Relaxed structures: amorphous B55Al24Ge12Si9 oxide

A learned potential made each cell by melting and quenching, and DFT then relaxed it at 0 K.

A cell of the glass, with its volume free (Al9B21Ge5O61Si3), relaxed in r2SCAN+rVV10:
99
Lattice="11.2396 0 0 0 11.2396 0 0 0 11.2396" pbc="T T T"
Al 0.097 0.777 0.04
B 5.462 7.329 0.075
Al 8.073 8.261 0.342
O 6.771 7.198 0.397
B 3.332 8.119 0.363
O 11.203 8.719 0.579
O 9.794 0.564 0.743
O 4.638 8.256 0.739
Ge 5.531 2.456 0.795
O 9.513 7.118 0.775
O 2.459 7.265 0.928
O 1.262 10.975 0.968
O 9.697 4.65 1.186
B 10.735 7.731 1.272
O 8.044 9.577 1.383
O 7.12 2.213 1.485
O 3.002 0.969 1.89
Ge 8.993 10.872 1.945
B 1.93 0.166 2.098
O 4.565 2.661 2.23
O 0.132 7.159 2.393
B 9.258 4.667 2.473
Al 2.081 6.989 2.565
B 3.832 1.644 2.76
B 7.415 1.796 2.76
O 8.04 0.622 3.018
O 10.142 10.042 3.02
O 9.113 3.511 3.147
O 9 5.872 3.144
O 2.119 5.474 3.347
O 1.505 11.159 3.369
O 2.643 8.224 3.597
O 7.151 2.563 3.904
Ge 10.43 6.495 3.878
O 3.935 10.2 3.959
O 3.951 1.336 4.079
Ge 11.233 10.753 4.147
B 8.207 3.347 4.2
B 3.266 9.071 4.413
O 0.139 5.279 4.645
B 1.583 5.343 4.585
B 3.708 0.13 4.656
O 10.696 1.026 4.815
O 10.227 7.886 4.869
O 8.371 3.964 5.401
O 0.418 9.66 5.474
B 0.03 8.342 5.686
O 2.229 5.387 5.755
O 3.138 8.947 5.802
O 3.223 0.087 5.951
Si 10.473 1.292 6.408
B 9.131 3.777 6.508
B 2.923 10.116 6.493
O 10.117 2.849 6.608
O 0.582 7.592 6.653
O 9.114 0.451 6.833
Al 1.703 6.283 7.123
O 0.434 0.782 7.309
O 8.857 4.58 7.603
B 9.06 10.591 7.599
O 2.319 10.008 7.743
B 7.688 7.054 7.799
O 8.905 7.414 7.758
O 6.454 6.834 7.876
O 10.175 9.811 7.888
O 3.013 6.939 8.121
O 7.866 10.242 8.169
Al 0.622 10.542 8.205
O 0.783 5.365 8.309
O 4.801 4.748 8.46
Al 4.758 6.512 8.634
O 4.57 8.712 8.677
Al 10.199 8.221 8.831
Al 2.746 8.574 8.79
O 6.902 3.085 8.959
O 4.568 2.105 9.087
Ge 8.396 3.886 9.141
O 0.748 8.71 9.156
B 5.249 9.738 9.237
O 4.745 10.997 9.159
Si 5.337 3.535 9.315
B 0.047 5.574 9.338
B 7.706 9.537 9.317
O 9.652 2.777 9.728
B 4.86 0.967 9.791
O 10.503 6.648 9.786
O 6.479 9.461 9.869
O 0.503 11.019 9.909
O 8.742 8.826 9.956
O 8.354 5.256 10.253
O 4.846 6.629 10.346
B 10.789 3.187 10.369
O 10.983 4.641 10.392
O 2.765 8.989 10.611
Al 1.086 9.586 10.835
O 0.432 2.443 10.987
O 5.375 3.802 10.95
O 5.236 0.978 11.113
Si 9.665 5.65 11.119

A cell of the glass, with its volume free (Al9B21Ge4O61Si4), relaxed in r2SCAN+rVV10:
99
Lattice="10.9418 0 0 0 10.9418 0 0 0 10.9418" pbc="T T T"
Al 4.96 2.132 0.048
Al 1.637 4.475 0.236
Ge 7.783 6.827 0.25
Al 7.893 3.665 0.26
B 0.313 0.832 0.371
O 6.985 5.22 0.555
O 5.359 0.567 0.669
Si 3.453 6.702 0.719
O 0.489 5.729 0.825
O 9.603 3.597 0.875
O 4.712 3.296 1.473
B 0.865 6.88 1.502
O 2.177 7.297 1.55
O 8.509 7.366 1.735
O 1.271 3.653 1.787
O 4.652 6.186 1.765
B 5.687 0.092 1.866
O 0.15 0.871 1.889
O 7.193 3.212 1.925
Al 5.944 4.577 1.925
O 8.696 1.132 2.125
O 2.971 1.771 2.077
Al 10.552 4.298 2.181
O 10.832 7.546 2.185
O 5.667 9.697 2.201
B 9.639 6.813 2.302
B 3.862 2.694 2.41
B 9.83 0.514 2.493
Al 1.318 2.124 2.672
Si 7.448 1.89 2.848
O 6.152 0.943 2.882
O 9.663 5.6 2.896
B 5.356 6.564 2.967
B 4.855 9.029 3.034
O 6.125 5.546 3.372
O 3.655 9.575 3.393
O 9.829 10.489 3.434
O 5.223 7.784 3.507
O 10.669 2.991 3.553
O 4.004 3.199 3.702
O 1.37 9.59 3.761
B 2.564 8.949 3.928
O 7.806 2.401 4.316
O 2.07 1.977 4.437
Si 0.018 10.02 4.504
O 2.598 7.763 4.572
B 3.188 2.857 4.718
B 10.51 3.396 4.889
O 0.442 0.482 5.242
O 3.351 5.633 5.166
B 1.715 0.93 5.328
O 0.389 4.392 5.328
B 8.521 2.033 5.423
B 3.396 7.002 5.361
O 10.285 8.986 5.505
O 9.626 2.788 5.741
O 3.229 3.378 5.946
O 2.693 0.397 6.077
O 8.17 0.944 6.141
B 3.049 4.733 6.155
O 0.424 7.026 6.255
O 4.184 7.553 6.329
B 10.279 7.835 6.253
O 6.811 7.884 6.645
Ge 0.585 5.362 6.801
O 5.411 5.024 6.864
O 9.144 7.523 6.953
Ge 5.551 6.775 7.119
B 8.023 8.333 7.07
O 5.588 10.894 7.118
O 2.273 5.124 7.225
Ge 7.312 0.137 7.413
B 2.636 0.44 7.468
B 6.491 4.418 7.497
O 8.2 9.588 7.592
O 7.555 5.217 7.689
O 6.443 3.095 7.88
O 1.772 1.263 8.064
O 10.534 4.99 8.119
B 4.804 10.301 8.088
O 3.476 10.549 8.169
Al 8.941 5.22 8.714
O 5.374 6.877 8.849
O 7.392 1.126 8.859
B 6.853 2.377 8.968
O 5.392 9.501 9.032
O 8.771 3.629 9.559
Al 2.105 1.824 9.676
O 3.702 2.334 9.904
O 8.858 6.479 9.91
Si 5.338 8.132 9.871
O 0.996 3.279 10.036
O 6.522 2.774 10.296
Al 10.218 2.9 10.269
O 10.178 1.193 10.59
O 4.019 7.935 10.793
O 6.63 8.066 10.843
O 1.549 0.675 10.9
O 3.063 5.374 10.865

A cell of the glass, with its volume free (Al9B21Ge5O61Si3), relaxed in r2SCAN+rVV10:
99
Lattice="10.9908 0 0 0 10.9908 0 0 0 10.9908" pbc="T T T"
B 9.426 0.564 0.151
O 2.353 10.679 0.153
Si 1.141 0.721 0.288
Al 3.998 10.74 0.655
O 8.423 4.18 1.049
O 9.238 1.482 1.135
B 9.292 8.391 1.21
O 9.734 7.273 1.793
O 9.051 9.597 1.823
O 0.985 1.011 1.853
B 8.643 1.59 2.35
B 7.988 3.952 2.339
O 4.553 10.852 2.33
B 8.135 10.158 2.641
O 8.321 2.761 2.934
O 5.503 7.042 2.914
O 8.21 0.469 3.042
O 7.24 4.826 2.992
B 10.145 7.007 3.113
O 7.034 9.445 3.055
Si 1.356 1.839 3.174
O 2.879 2.362 3.171
O 0.278 2.989 3.341
O 10.404 5.749 3.437
Ge 5.574 10.267 3.549
B 4.618 7.622 3.669
O 2.113 5.074 3.927
Al 6.097 5.661 3.873
Al 0.459 4.542 4.041
O 4.455 4.806 4.049
O 10.296 8.093 3.953
B 3.285 5.599 4.052
O 1.834 9.321 4.147
O 5.541 2.192 4.152
O 3.461 7.008 4.186
O 4.61 8.909 4.248
Al 4.013 3.028 4.258
O 1.237 0.713 4.395
B 1.9 10.565 4.623
B 9.581 8.341 5.096
O 5.957 0.088 5.16
B 6.086 1.57 5.185
Al 3.038 8.646 5.242
O 8.54 7.453 5.293
O 6.44 6.396 5.397
O 0.38 4.228 5.745
B 7.216 7.488 5.655
O 2.92 10.58 5.727
O 3.557 2.852 5.941
O 9.891 9.385 5.899
O 6.681 8.596 6.224
O 6.657 2.055 6.288
O 3.277 7.898 6.749
Al 6.232 10.12 6.735
B 2.25 0.01 6.921
O 9.077 4.679 6.999
B 2.991 2.467 7.052
Si 10.688 4.514 7.098
Al 10.579 10.265 7.187
O 10.269 0.959 7.411
O 2.475 1.263 7.449
O 1.308 10.172 7.384
O 3.421 5.688 7.562
B 3.754 7.058 7.669
O 7.522 10.942 7.742
Al 7.303 1.729 7.833
O 0.309 5.758 7.933
O 4.914 10.174 7.885
B 9.955 2.093 8.006
O 10.974 3.164 8.134
O 2.839 3.436 8.147
O 8.826 7.123 8.234
B 3.67 4.626 8.334
O 6.548 5.18 8.263
Ge 8.267 5.471 8.314
O 8.733 2.442 8.454
O 9.767 9.468 8.644
O 4.482 7.425 8.778
O 6.037 2.052 9.018
B 0.761 5.911 9.233
Ge 5.134 9.009 9.188
Ge 8.11 10.006 9.188
Al 1.403 3.29 9.306
O 4.575 4.481 9.334
O 6.915 8.767 9.259
B 5.909 4.795 9.423
Ge 9.901 7.809 9.417
O 0.454 7.143 9.818
O 1.415 4.935 9.869
O 8.831 5.046 9.928
B 5.344 1.69 10.004
O 8.264 0.201 10.442
O 1.401 2.048 10.41
O 6.555 4.588 10.612
O 10.661 0.142 10.756
O 9.065 8.404 10.829
O 4.799 9.477 10.792
B 7.927 4.614 10.883
O 4.662 1.308 10.972

A cell of the glass, with its volume free (Al9B21Ge4O61Si4), relaxed in r2SCAN+rVV10:
99
Lattice="10.7219 0 0 0 10.7219 0 0 0 10.7219" pbc="T T T"
O 10.25 9.63 0.108
O 1.3 0.775 0.242
O 1.439 6.592 0.396
Al 6.962 7.08 0.464
B 4.861 4.335 0.906
O 7.448 8.83 0.952
Si 0.57 10.314 1.097
O 3.623 4.861 1.152
O 5.332 10.501 1.391
O 1.762 9.231 1.486
Ge 1.296 7.584 1.793
O 5.71 3.915 1.898
O 6.288 6.6 1.94
O 10.322 7.704 2.276
Al 6.87 9.8 2.325
O 3.398 0.819 2.445
O 10.643 0.169 2.461
B 4.714 0.584 2.459
O 8.248 0.058 2.602
Ge 6.418 5.209 2.915
O 1.742 2.375 3.135
O 2.264 6.891 3.111
O 8.088 4.905 3.177
B 9.457 10.634 3.167
O 5.656 0.919 3.326
B 2.434 1.266 3.339
O 0.701 5.076 3.54
B 1.983 5.659 3.59
B 9.895 7.907 3.58
O 6.324 8.862 3.696
Al 9.585 5.209 3.946
O 9.602 9.22 3.99
O 5.169 5.392 4.149
O 2.834 4.771 4.209
Al 1.067 3.444 4.278
B 4.223 4.42 4.334
O 9.897 3.407 4.352
O 9.757 6.899 4.439
O 2.195 0.48 4.454
O 9.487 0.739 4.63
O 4.49 3.144 4.615
Al 5.735 1.95 4.75
B 5.424 8.746 4.661
O 4.344 9.6 4.832
O 7.384 2.448 4.888
Si 8.946 2.264 5.059
Al 9.783 9.962 5.624
B 1.858 10.538 5.555
O 5.543 7.796 5.693
B 4.271 10.615 5.728
O 7.719 6.13 5.869
O 0.789 9.843 5.899
O 5.121 0.849 6.004
O 1.32 3.201 5.961
O 8.374 8.932 6.546
O 2.982 10.544 6.522
O 9.345 2.367 6.635
Al 7.103 7.586 6.677
O 9.696 5.171 6.845
B 8.502 5.844 6.903
B 1.709 3.887 7.013
B 4.671 7.582 7.016
O 2.921 4.459 7.169
O 4.433 6.213 7.196
O 3.514 8.363 7.214
O 9.534 10.652 7.416
B 2.972 9.514 7.576
B 8.635 9.598 7.756
B 3.484 5.5 7.884
O 5.828 8.128 7.854
Si 9.144 1.487 7.95
O 0.719 4.164 8.081
B 10.236 4.864 8.069
O 8.082 6.484 8.08
O 7.581 1.208 8.277
O 1.881 1.904 8.562
O 2.451 9.802 8.782
O 8.209 9.29 8.942
O 7.096 3.31 9.094
O 9.91 2.063 9.209
O 3.113 5.797 9.16
B 5.648 8.454 9.224
B 7.001 1.962 9.256
O 9.668 5.162 9.251
Al 0.711 2.87 9.432
O 5.407 9.788 9.448
B 8.517 6.02 9.457
Ge 2.391 0.648 9.601
B 6.558 4.288 9.879
O 5.659 7.51 10.124
O 7.326 5.382 10.155
O 3.939 1.043 10.265
O 5.278 4.19 10.319
O 6.469 1.355 10.355
O 8.677 7.101 10.386
Si 5.302 0.254 10.511
Al 8.789 8.856 10.535
Ge 2.391 5.193 10.65
O 1.362 3.816 10.698

A cell of the glass, with its volume free (Al9B21Ge5O61Si3), relaxed in r2SCAN+rVV10:
99
Lattice="10.8721 0 0 0 10.8721 0 0 0 10.8721" pbc="T T T"
O 5.341 9.569 0.118
O 10.146 1.153 0.299
O 3.139 5.436 0.325
Al 2.306 6.983 0.375
O 7.272 4.585 0.455
O 3.449 8.238 0.609
B 4.194 9.331 0.841
O 7.71 1.749 1.049
O 0.956 7.009 1.423
Si 9.127 1.163 1.573
O 4.818 3.368 1.616
Ge 7.758 7.38 1.666
B 7.413 4.723 1.767
Al 3.928 4.953 1.836
O 3.859 10.268 1.808
O 8.786 10.439 1.806
O 1.104 9.279 2.109
O 5.135 6.13 2.247
O 8.135 5.805 2.273
B 0.806 7.943 2.349
O 6.404 8.097 2.458
B 5.812 3.066 2.585
O 9.099 8.23 2.603
O 6.91 3.858 2.717
B 9.216 9.67 2.802
Ge 2.479 10.069 2.843
O 9.637 1.885 2.926
B 5.568 7.119 3.045
O 2.749 5.078 3.096
O 1.942 0.768 3.324
O 5.596 2.03 3.412
O 0.253 7.556 3.579
B 9.792 7.468 3.717
O 9.739 10.045 3.938
O 2.837 8.922 4.126
B 1.912 1.679 4.326
Si 10.204 2.572 4.276
O 0.948 2.663 4.279
B 3.21 5.109 4.356
O 5.36 7.205 4.39
O 7.011 0.598 4.619
B 6.198 1.679 4.599
O 9.538 3.955 4.624
O 9.093 6.853 4.64
O 4.251 4.26 4.675
O 6.082 9.384 5.027
O 2.742 5.997 5.304
B 6.039 8.039 5.289
O 2.771 1.666 5.387
B 2.649 8.866 5.448
B 7.059 10.288 5.352
Al 9.673 5.439 5.519
O 9.987 1.487 5.642
Al 9.65 10.541 5.571
B 1.544 6.471 5.676
O 6.018 2.378 5.761
O 0.435 5.821 5.922
O 1.603 7.938 5.96
Ge 4.914 3.671 6.18
O 0.259 9.874 6.158
O 8.116 10.069 6.163
O 3.327 9.595 6.34
O 6.608 7.519 6.379
B 2.598 2.273 6.619
B 0.466 8.65 6.64
O 8.496 5.31 6.915
O 5.722 4.835 7.125
O 3.61 2.998 7.172
Al 6.87 6.092 7.215
Ge 10.618 2.023 7.321
O 1.452 2.135 7.352
O 9.99 3.628 7.441
O 10.794 8.042 7.679
B 8.766 4.186 7.755
O 3.429 7.534 8.14
Ge 3.31 9.309 8.089
O 10.034 0.863 8.428
O 2.556 5.378 8.55
O 7.949 3.789 8.715
B 2.501 6.701 8.701
O 4.73 10.05 8.73
O 1.841 9.848 8.785
O 6.977 6.304 9.032
O 6.513 8.587 9.178
Al 0.54 8.741 9.169
O 1.559 7.27 9.641
Al 3.296 4.341 9.718
Al 6.759 4.597 9.705
B 7.127 7.519 9.72
B 5.544 9.431 9.652
O 5.099 4.107 9.788
Si 9.611 0.241 9.893
O 7.975 0.368 9.968
O 10.177 9.617 9.988
O 3.049 2.753 10.347
O 5.91 1.466 10.433
B 7.176 1.188 10.754
Al 4.697 2.609 10.79
O 7.919 7.575 10.836

A cell of the glass, with its volume free (Al9B21Ge4O61Si4), relaxed in r2SCAN+rVV10:
99
Lattice="10.9254 0 0 0 10.9254 0 0 0 10.9254" pbc="T T T"
O 2.967 2.111 0.177
Si 8.954 5.492 0.168
B 0.261 7.295 0.21
O 9.989 6.676 0.449
O 4.99 9.987 0.388
O 4.748 6.11 0.542
O 1.394 6.853 0.803
B 10.677 0.534 1.141
Al 7.742 0.967 1.095
O 8.022 5.068 1.39
Al 6.568 4.124 1.497
O 9.379 0.41 1.671
Al 2.303 1.662 1.665
O 0.683 1.201 1.838
O 2.631 8.87 1.815
Al 4.064 9.752 1.816
B 4.531 5.763 1.871
O 6.968 2.369 2.007
Si 2.205 7.352 2.148
O 3.565 0.509 2.337
O 7.231 10.494 2.272
O 5.28 4.803 2.468
O 3.504 6.409 2.485
O 5.231 9.243 2.973
O 3.135 2.562 3.075
B 6.443 9.705 3.118
B 4.088 1.489 3.166
Al 8.752 10.662 3.342
O 1.28 7.221 3.432
Ge 6.849 2.087 3.803
O 10.174 9.869 3.835
O 5.22 1.386 3.853
O 1.916 4.459 3.936
B 2.991 3.725 3.987
O 8.148 1.088 4.269
O 7.201 9.428 4.282
O 6.947 3.656 4.491
Al 1.19 5.956 4.592
O 4.051 3.768 4.84
O 10.44 5.58 4.809
B 10.652 9.896 5.085
B 9.337 6.167 5.219
B 7.975 4.132 5.273
O 8.137 5.469 5.256
O 1.048 9.792 5.407
B 6.604 9.229 5.53
O 9.199 7.485 5.656
O 5.301 9.627 5.744
O 8.717 3.226 5.995
O 1.831 6.472 6.143
O 9.752 10.159 6.147
B 3.962 3.903 6.188
B 4.557 10.511 6.429
O 7.268 8.651 6.546
O 4.93 0.894 6.565
B 8.289 7.736 6.644
O 2.728 3.679 6.739
O 5.122 4.07 6.89
Al 1.714 9.554 6.933
O 10.691 1.513 7.079
O 3.404 10.117 7.143
Ge 9.918 3.075 7.207
O 5.192 6.457 7.232
B 5.782 5.178 7.348
O 0.1 4.362 7.436
B 2.022 6.833 7.411
Si 10.056 0.06 7.487
O 7.081 5.075 7.778
O 8.395 7.082 7.846
O 2.137 8.149 7.833
Ge 1.755 4.295 8.039
Ge 5.039 1.404 8.241
O 0.447 10.19 8.231
O 6.559 2.091 8.445
O 8.825 0.106 8.477
O 2.13 5.933 8.464
B 7.834 6.01 8.465
B 4.835 6.723 8.547
O 3.601 2.141 8.79
O 9.056 2.829 8.756
Al 3.657 9.32 8.854
O 4.604 7.93 9.051
O 5.051 10.667 9.094
Al 7.866 1.319 9.236
O 4.904 5.514 9.237
O 1.737 3.335 9.501
B 2.793 2.514 9.84
O 8.041 5.831 9.794
Si 0.814 9.837 9.903
O 2.402 9.997 9.855
B 9.224 3.096 10.119
O 0.235 8.392 10.282
B 5.657 10.61 10.381
O 6.872 0.349 10.54
B 5.183 5.19 10.54
O 9.835 4.159 10.633
O 0.024 0.013 10.802
O 8.545 2.084 10.775
O 5.819 4.035 10.841
